Relaxed crystal structures

Fe2IrAu5 (P4/mmm), relaxed in r2SCAN:
{"group": "P4/mmm", "cell": {"a": 2.866, "c": 15.477}, "sites": [["Ir", "1a", 0, 0, 0], ["Fe", "2h", 0.5, 0.5, 0.1051], ["Au", "2g", 0, 0, 0.2239], ["Au", "2h", 0.5, 0.5, 0.3632], ["Au", "1b", 0, 0, 0.5]]}

FePt2Zn (P4/mmm), relaxed in r2SCAN:
{"group": "P4/mmm", "cell": {"a": 2.798, "c": 7.17}, "sites": [["Fe", "1a", 0, 0, 0], ["Zn", "1b", 0, 0, 0.5], ["Pt", "2h", 0.5, 0.5, 0.2495]]}

Mn2Fe3Co4 (I4/mmm), relaxed in r2SCAN:
{"group": "I4/mmm", "cell": {"a": 2.868, "c": 25.809}, "sites": [["Fe", "2a", 0, 0, 0], ["Co", "4e", 0, 0, 0.4458], ["Fe", "4e", 0, 0, 0.1094], ["Co", "4e", 0, 0, 0.3378], ["Mn", "4e", 0, 0, 0.2198]]}

Mn2FeAg3 (P4/nmm), relaxed in r2SCAN:
{"group": "P4/nmm", "origin": 2, "cell": {"a": 2.89, "c": 22.215}, "sites": [["Mn", "2c", 0.25, 0.25, 0.0343], ["Fe", "2c", 0.25, 0.25, 0.8935], ["Mn", "2c", 0.25, 0.25, 0.1793], ["Ag", "2c", 0.25, 0.25, 0.7329], ["Ag", "2c", 0.25, 0.25, 0.3606], ["Ag", "2c", 0.25, 0.25, 0.5465]]}

Fe2IrAg4Au5 (P4/mmm), relaxed in r2SCAN:
{"group": "P4/mmm", "cell": {"a": 2.866, "c": 23.839}, "sites": [["Ir", "1a", 0, 0, 0], ["Fe", "2h", 0.5, 0.5, 0.068], ["Au", "2g", 0, 0, 0.1453], ["Ag", "2h", 0.5, 0.5, 0.2348], ["Au", "2g", 0, 0, 0.3233], ["Ag", "2h", 0.5, 0.5, 0.4117], ["Au", "1b", 0, 0, 0.5]]}
